Relaxed point defects in CaPb2S3 (Immm)

Each is one defect in a periodic cell, named by the atoms that it adds and removes. Nearby atoms may have rearranged, and its site needn't be the most stable one. Unless it was free, the lattice is the bulk crystal's, which may come from another functional.

One S vacancy (Ca12Pb24S35), relaxed in r2SCAN+rVV10:
71
Lattice="0 0 -11.7301 -12.3819 0 0 -12.3819 12.5017 -11.7301" pbc="T T T"
Pb -22.671 10.425 -20.528
Pb -14.475 10.425 -20.528
Pb -18.573 10.495 -20.528
S -20.63 12.472 -20.528
S -16.515 12.472 -20.528
Pb -12.382 8.306 -17.611
Pb -20.632 8.351 -17.591
Pb -16.514 8.351 -17.591
S -22.698 10.536 -17.598
S -14.448 10.536 -17.598
S -18.573 10.552 -17.588
Ca -12.382 12.485 -17.585
S -16.506 4.285 -14.663
S -12.382 4.291 -14.663
S -8.258 4.285 -14.663
Ca -14.441 6.239 -14.663
Ca -10.323 6.239 -14.663
Ca -6.191 6.245 -14.663
S -16.503 8.199 -14.663
S -12.382 8.196 -14.663
S -8.26 8.199 -14.663
Pb -18.573 10.427 -14.663
Pb -14.447 10.399 -14.663
Pb -10.317 10.399 -14.663
S -12.382 12.493 -14.663
Ca -8.262 0.004 -11.713
Ca -4.12 0.004 -11.713
S -10.346 1.969 -11.725
S -6.191 1.955 -11.729
S -2.036 1.969 -11.725
Pb -12.382 4.078 -11.665
Pb -8.249 4.158 -11.721
Pb -4.132 4.158 -11.721
S -14.448 6.234 -11.707
S -10.315 6.234 -11.707
S -6.191 6.248 -11.728
Pb -12.382 8.306 -11.715
Pb -20.632 8.351 -11.734
Pb -16.514 8.351 -11.734
S -22.698 10.536 -11.727
S -14.448 10.536 -11.727
S -18.573 10.552 -11.738
Ca -12.382 12.485 -11.741
S -12.382 0.032 -8.798
Pb -6.191 2.074 -8.798
Pb -14.243 2.209 -8.798
Pb -10.521 2.209 -8.798
S -16.511 4.296 -8.798
S -8.253 4.296 -8.798
Ca -18.573 6.259 -8.798
Ca -14.545 6.298 -8.798
Ca -10.218 6.298 -8.798
S -12.382 8.067 -8.798
S -16.492 8.217 -8.798
S -8.272 8.217 -8.798
Ca -8.262 0.004 -5.882
Ca -4.12 0.004 -5.882
S -10.346 1.969 -5.87
S -6.191 1.955 -5.867
S -2.036 1.969 -5.87
Pb -12.382 4.078 -5.93
Pb -8.249 4.158 -5.874
Pb -4.132 4.158 -5.874
S -14.448 6.234 -5.889
S -10.315 6.234 -5.889
S -6.191 6.248 -5.867
S -8.259 0 -2.933
S -4.123 0 -2.933
Pb -14.44 2.099 -2.933
Pb -10.324 2.099 -2.933
Pb -6.191 2.085 -2.933
